Relaxed structures: P-3m1 MgCl2(0001) on Cmcm MgTi2O5(001)

6 cells of MgCl2(0001) on 4 of MgTi2O5(001), with [11-20] along [100]; the film is strained by +3.3% and +3.2% in the plane and −2.0% along its normal. The learned potential PET-MAD placed the film on the substrate, for up to three pairs of terminations. DFT then relaxed up to 6 Å on each side of the interface, with the rest of the substrate held and the rest of the film rigid, and the same atoms of each slab alone.

The interface (48 Cl, 40 Mg, 80 O and 32 Ti atoms), relaxed in r2SCAN+rVV10:
200
Lattice="3.7316 0 0 0 19.4103 0 0 0 56" pbc="T T F"
O 1.865 4.427 7.534
O 3.731 9.279 7.534
O 1.865 14.132 7.534
O 3.731 18.984 7.534
O 1.866 1.772 8.013
O 0 6.624 8.013
O 1.866 11.477 8.013
O 0 16.329 8.013
Ti 3.73 1.22 8.183
Ti 1.864 6.073 8.183
Ti 3.73 10.925 8.183
Ti 1.864 15.778 8.183
Ti 1.864 3.481 9.196
Ti 3.73 8.333 9.196
Ti 1.864 13.186 9.196
Ti 3.73 18.038 9.196
O 0 3.031 9.274
O 1.866 7.883 9.274
O 0 12.736 9.274
O 1.866 17.588 9.274
O 3.73 0.427 9.822
O 1.865 5.279 9.822
O 3.73 10.132 9.822
O 1.865 14.984 9.822
O 1.866 2.743 11.127
O 0 7.596 11.127
O 1.866 12.448 11.127
O 0 17.301 11.127
Mg 3.731 1.929 11.18
Mg 1.865 6.782 11.18
Mg 3.731 11.634 11.18
Mg 1.865 16.487 11.18
O 0 0.456 12.504
O 1.866 5.309 12.504
O 0 10.161 12.504
O 1.866 15.014 12.504
O 0 3.044 13.014
Ti 1.866 3.56 12.97
O 1.866 7.897 13.014
Ti 0 8.412 12.97
O 0 12.749 13.014
Ti 1.866 13.265 12.97
O 1.866 17.602 13.014
Ti 0 18.117 12.97
Ti 0 1.293 14.303
O 1.866 1.808 14.259
Ti 1.866 6.145 14.303
O 0 6.661 14.259
Ti 0 10.998 14.303
O 1.866 11.513 14.259
Ti 1.866 15.85 14.303
O 0 16.366 14.259
O 1.866 4.396 14.769
O 0 9.249 14.769
O 1.866 14.102 14.769
O 0 18.954 14.769
O 0 2.116 16.128
Mg 1.866 2.945 16.128
O 1.866 6.968 16.128
Mg 0 7.798 16.128
O 0 11.821 16.128
Mg 1.866 12.65 16.128
O 1.866 16.674 16.128
Mg 0 17.503 16.128
O 1.866 4.396 17.488
O 0 9.249 17.488
O 1.866 14.102 17.488
O 0 18.954 17.488
Ti 0 1.293 17.954
O 1.866 1.808 17.998
Ti 1.866 6.145 17.954
O 0 6.661 17.998
Ti 0 10.998 17.954
O 1.866 11.513 17.998
Ti 1.866 15.85 17.954
O 0 16.366 17.998
O 0 3.044 19.243
O 1.866 7.897 19.243
O 0 12.749 19.243
O 1.866 17.602 19.243
Ti 1.866 3.56 19.287
Ti 0 8.412 19.287
Ti 1.866 13.265 19.287
Ti 0 18.117 19.287
O 0 0.456 19.753
O 1.866 5.309 19.753
O 0 10.161 19.753
O 1.866 15.014 19.753
Mg 0.013 1.901 21.126
O 1.879 2.745 21.117
Mg 1.864 6.751 21.13
O 3.73 7.591 21.116
Mg 3.719 11.606 21.125
O 1.853 12.45 21.117
Mg 1.868 16.455 21.13
O 0.002 17.296 21.116
O 0.031 0.436 22.471
O 1.874 5.296 22.489
O 3.701 10.141 22.471
O 1.858 15.001 22.49
Ti 1.888 3.571 22.916
Ti 3.724 8.419 22.916
Ti 1.844 13.275 22.916
Ti 0.008 18.124 22.916
O 0.025 3.062 22.985
O 1.861 7.909 22.992
O 3.707 12.767 22.985
O 1.871 17.614 22.993
O 1.906 1.775 24.152
O 0 6.627 24.178
O 1.826 11.48 24.152
O 0.001 16.331 24.177
Ti 0.041 1.3 24.301
Ti 1.867 6.154 24.328
Ti 3.692 11.006 24.302
Ti 1.865 15.858 24.328
O 1.888 4.409 24.814
O 3.719 9.263 24.794
O 1.845 14.113 24.815
O 0.013 18.968 24.795
Mg 1.923 2.812 25.892
Mg 3.728 7.692 25.901
Mg 1.81 12.516 25.893
Mg 0.004 17.396 25.9
O 0.06 2.196 25.992
O 1.864 7.071 26.022
O 3.673 11.901 25.993
O 1.868 16.775 26.022
Cl 2.955 8.957 28.621
Cl 0.838 18.669 28.628
Cl 0.883 5.648 28.712
Cl 2.911 15.36 28.702
Cl 2.628 2.527 28.787
Cl 1.164 12.233 28.772
Mg 2.703 0.321 29.99
Mg 2.803 6.771 29.962
Mg 1.09 10.025 29.978
Mg 0.991 16.48 29.956
Mg 0.822 3.575 30.129
Mg 2.971 13.283 30.114
Cl 1.007 7.88 31.29
Cl 2.974 11.067 31.345
Cl 2.787 17.58 31.292
Cl 0.818 1.36 31.359
Cl 2.729 4.672 31.422
Cl 1.064 14.375 31.41
Cl 2.829 2.497 34.425
Cl 0.963 5.732 34.425
Cl 2.829 8.967 34.425
Cl 0.963 12.202 34.425
Cl 2.829 15.437 34.425
Cl 0.963 18.672 34.425
Mg 2.83 0.34 35.747
Mg 0.964 3.575 35.747
Mg 2.83 6.81 35.747
Mg 0.964 10.045 35.747
Mg 2.83 13.28 35.747
Mg 0.964 16.515 35.747
Cl 0.964 1.418 37.067
Cl 2.83 4.653 37.067
Cl 0.964 7.888 37.067
Cl 2.83 11.123 37.067
Cl 0.964 14.358 37.067
Cl 2.83 17.593 37.067
Cl 2.829 2.497 40.152
Cl 0.963 5.732 40.152
Cl 2.829 8.967 40.152
Cl 0.963 12.202 40.152
Cl 2.829 15.437 40.152
Cl 0.963 18.672 40.152
Mg 2.83 0.34 41.474
Mg 0.964 3.575 41.474
Mg 2.83 6.81 41.474
Mg 0.964 10.045 41.474
Mg 2.83 13.28 41.474
Mg 0.964 16.515 41.474
Cl 0.964 1.418 42.794
Cl 2.83 4.653 42.794
Cl 0.964 7.888 42.794
Cl 2.83 11.123 42.794
Cl 0.964 14.358 42.794
Cl 2.83 17.593 42.794
Cl 2.821 2.499 45.876
Cl 0.956 5.734 45.876
Cl 2.821 8.97 45.876
Cl 0.956 12.205 45.876
Cl 2.821 15.44 45.876
Cl 0.956 18.675 45.876
Mg 2.82 0.342 47.198
Mg 0.954 3.577 47.198
Mg 2.82 6.812 47.198
Mg 0.954 10.048 47.198
Mg 2.82 13.283 47.198
Mg 0.954 16.518 47.198
Cl 0.957 1.419 48.53
Cl 2.823 4.654 48.53
Cl 0.957 7.889 48.53
Cl 2.823 11.124 48.53
Cl 0.957 14.359 48.53
Cl 2.823 17.594 48.53

The strained slab of P-3m1 MgCl2(0001) alone (48 Cl and 24 Mg atoms), relaxed in r2SCAN+rVV10:
72
Lattice="3.7316 0 0 0 19.4103 0 0 0 33.6" pbc="T T F"
Cl 2.844 2.5 6.884
Cl 0.978 5.735 6.884
Cl 2.844 8.97 6.884
Cl 0.978 12.205 6.884
Cl 2.844 15.44 6.884
Cl 0.978 18.675 6.884
Mg 2.843 0.344 8.216
Mg 0.977 3.579 8.216
Mg 2.843 6.814 8.216
Mg 0.977 10.049 8.216
Mg 2.843 13.284 8.216
Mg 0.977 16.519 8.216
Cl 0.978 1.421 9.536
Cl 2.844 4.656 9.536
Cl 0.978 7.891 9.536
Cl 2.844 11.126 9.536
Cl 0.978 14.361 9.536
Cl 2.844 17.596 9.536
Cl 2.849 2.498 12.611
Cl 0.984 5.733 12.611
Cl 2.849 8.968 12.611
Cl 0.984 12.203 12.611
Cl 2.849 15.438 12.611
Cl 0.984 18.673 12.611
Mg 2.85 0.341 13.933
Mg 0.984 3.576 13.933
Mg 2.85 6.811 13.933
Mg 0.984 10.046 13.933
Mg 2.85 13.281 13.933
Mg 0.984 16.516 13.933
Cl 0.984 1.419 15.253
Cl 2.85 4.654 15.253
Cl 0.984 7.889 15.253
Cl 2.85 11.124 15.253
Cl 0.984 14.359 15.253
Cl 2.85 17.594 15.253
Cl 2.849 2.498 18.338
Cl 0.984 5.733 18.338
Cl 2.849 8.968 18.338
Cl 0.984 12.203 18.338
Cl 2.849 15.438 18.338
Cl 0.984 18.673 18.338
Mg 2.85 0.341 19.66
Mg 0.984 3.576 19.66
Mg 2.85 6.811 19.66
Mg 0.984 10.046 19.66
Mg 2.85 13.281 19.66
Mg 0.984 16.516 19.66
Cl 0.984 1.419 20.98
Cl 2.85 4.654 20.98
Cl 0.984 7.889 20.98
Cl 2.85 11.124 20.98
Cl 0.984 14.359 20.98
Cl 2.85 17.594 20.98
Cl 2.842 2.5 24.063
Cl 0.976 5.735 24.063
Cl 2.842 8.97 24.063
Cl 0.976 12.205 24.063
Cl 2.842 15.44 24.063
Cl 0.976 18.675 24.063
Mg 2.84 0.343 25.384
Mg 0.974 3.578 25.384
Mg 2.84 6.813 25.384
Mg 0.974 10.048 25.384
Mg 2.84 13.283 25.384
Mg 0.974 16.518 25.384
Cl 0.977 1.42 26.716
Cl 2.843 4.655 26.716
Cl 0.977 7.89 26.716
Cl 2.843 11.125 26.716
Cl 0.977 14.36 26.716
Cl 2.843 17.595 26.716

The interface (48 Cl, 40 Mg, 80 O and 32 Ti atoms), relaxed in r2SCAN+rVV10:
200
Lattice="3.7316 0 0 0 19.4103 0 0 0 56" pbc="T T F"
O 1.867 2.626 7.504
O 0.001 7.479 7.504
O 1.867 12.331 7.504
O 0.001 17.184 7.504
Mg 3.731 2.023 7.629
Mg 1.865 6.875 7.629
Mg 3.731 11.728 7.629
Mg 1.865 16.58 7.629
O 3.73 0.435 8.72
O 1.864 5.288 8.72
O 3.73 10.14 8.72
O 1.864 14.993 8.72
Ti 1.865 3.538 9.198
Ti 3.731 8.39 9.198
Ti 1.865 13.243 9.198
Ti 3.731 18.095 9.198
O 3.73 3.073 9.355
O 1.864 7.925 9.355
O 3.73 12.778 9.355
O 1.864 17.631 9.355
O 1.865 1.778 10.531
O 3.731 6.631 10.531
O 1.865 11.483 10.531
O 3.731 16.336 10.531
Ti 0.002 1.262 10.598
Ti 1.868 6.115 10.598
Ti 0.002 10.968 10.598
Ti 1.868 15.82 10.598
O 1.866 4.399 11.042
O 0.001 9.252 11.042
O 1.866 14.105 11.042
O 0.001 18.957 11.042
O 0 2.116 12.403
Mg 1.866 2.945 12.403
O 1.866 6.968 12.403
Mg 0 7.798 12.403
O 0 11.821 12.403
Mg 1.866 12.65 12.403
O 1.866 16.674 12.403
Mg 0 17.503 12.403
O 1.866 4.396 13.762
O 0 9.249 13.762
O 1.866 14.102 13.762
O 0 18.954 13.762
Ti 0 1.293 14.228
Ti 1.866 6.145 14.228
Ti 0 10.998 14.228
Ti 1.866 15.85 14.228
O 1.866 1.808 14.272
O 0 6.661 14.272
O 1.866 11.513 14.272
O 0 16.366 14.272
O 0 3.044 15.517
O 1.866 7.897 15.517
O 0 12.749 15.517
O 1.866 17.602 15.517
Ti 1.866 3.56 15.561
Ti 0 8.412 15.561
Ti 1.866 13.265 15.561
Ti 0 18.117 15.561
O 0 0.456 16.027
O 1.866 5.309 16.027
O 0 10.161 16.027
O 1.866 15.014 16.027
Mg 0 1.907 17.387
O 1.866 2.737 17.387
Mg 1.866 6.76 17.387
O 0 7.589 17.387
Mg 0 11.613 17.387
O 1.866 12.442 17.387
Mg 1.866 16.465 17.387
O 0 17.294 17.387
O 0 0.456 18.747
O 1.866 5.309 18.747
O 0 10.161 18.747
O 1.866 15.014 18.747
Ti 1.866 3.56 19.213
Ti 0 8.412 19.213
Ti 1.866 13.265 19.213
Ti 0 18.117 19.213
O 0 3.044 19.257
O 1.866 7.897 19.257
O 0 12.749 19.257
O 1.866 17.602 19.257
Ti 0 1.293 20.546
O 1.866 1.808 20.502
Ti 1.866 6.145 20.546
O 0 6.661 20.502
Ti 0 10.998 20.546
O 1.866 11.513 20.502
Ti 1.866 15.85 20.546
O 0 16.366 20.502
O 1.866 4.396 21.012
O 0 9.249 21.012
O 1.866 14.102 21.012
O 0 18.954 21.012
Mg 1.865 2.914 22.336
Mg 0 7.767 22.328
Mg 1.866 12.621 22.333
Mg 3.731 17.487 22.339
O 3.731 2.101 22.383
O 1.866 6.956 22.376
O 0 11.81 22.383
O 1.865 16.675 22.373
O 1.866 4.417 23.688
O 0.001 9.287 23.671
O 1.865 14.139 23.673
O 3.73 18.985 23.703
O 1.865 1.814 24.238
O 0 6.661 24.218
O 1.866 11.53 24.239
O 3.731 16.385 24.222
Ti 3.73 1.362 24.315
Ti 1.866 6.215 24.305
Ti 0 11.081 24.319
Ti 1.865 15.946 24.292
Ti 1.865 3.633 25.332
Ti 0.001 8.486 25.298
Ti 1.866 13.364 25.314
O 1.867 7.942 25.436
Ti 3.73 18.195 25.357
O 3.731 3.089 25.489
O 0 12.809 25.482
O 1.864 17.656 25.468
O 1.867 15.015 25.945
O 3.73 0.434 25.985
O 1.863 5.285 25.97
O 0.001 10.124 25.964
Cl 1.849 1.536 28.444
Cl 3.714 17.534 28.396
Cl 3.711 4.736 28.62
Cl 1.839 7.961 28.725
Cl 1.84 14.238 28.779
Cl 3.704 11.165 28.875
Mg 1.848 18.725 29.681
Mg 3.713 2.547 29.834
Mg 1.843 5.753 29.971
Mg 3.708 15.411 29.97
Mg 3.705 8.991 30.105
Mg 1.839 12.19 30.222
Cl 3.713 0.33 31.044
Cl 1.844 16.632 31.148
Cl 1.846 3.548 31.228
Cl 3.707 6.791 31.34
Cl 1.839 10.016 31.48
Cl 3.705 13.358 31.481
Cl 1.839 1.431 34.39
Cl 3.705 4.666 34.39
Cl 1.839 7.901 34.39
Cl 3.705 11.136 34.39
Cl 1.839 14.371 34.39
Cl 3.705 17.606 34.39
Mg 3.705 2.509 35.712
Mg 1.839 5.744 35.712
Mg 3.705 8.979 35.712
Mg 1.839 12.214 35.712
Mg 3.705 15.449 35.712
Mg 1.839 18.684 35.712
Cl 3.705 0.352 37.032
Cl 1.839 3.587 37.032
Cl 3.705 6.822 37.032
Cl 1.839 10.057 37.032
Cl 3.705 13.292 37.032
Cl 1.839 16.527 37.032
Cl 1.839 1.431 40.117
Cl 3.705 4.666 40.117
Cl 1.839 7.901 40.117
Cl 3.705 11.136 40.117
Cl 1.839 14.371 40.117
Cl 3.705 17.606 40.117
Mg 3.705 2.509 41.439
Mg 1.839 5.744 41.439
Mg 3.705 8.979 41.439
Mg 1.839 12.214 41.439
Mg 3.705 15.449 41.439
Mg 1.839 18.684 41.439
Cl 3.705 0.352 42.759
Cl 1.839 3.587 42.759
Cl 3.705 6.822 42.759
Cl 1.839 10.057 42.759
Cl 3.705 13.292 42.759
Cl 1.839 16.527 42.759
Cl 1.831 1.433 45.841
Cl 3.697 4.668 45.841
Cl 1.831 7.903 45.841
Cl 3.697 11.138 45.841
Cl 1.831 14.373 45.841
Cl 3.697 17.608 45.841
Mg 3.695 2.511 47.163
Mg 1.83 5.746 47.163
Mg 3.695 8.981 47.163
Mg 1.83 12.216 47.163
Mg 3.695 15.451 47.163
Mg 1.83 18.686 47.163
Cl 3.698 0.353 48.495
Cl 1.832 3.588 48.495
Cl 3.698 6.823 48.495
Cl 1.832 10.058 48.495
Cl 3.698 13.293 48.495
Cl 1.832 16.528 48.495
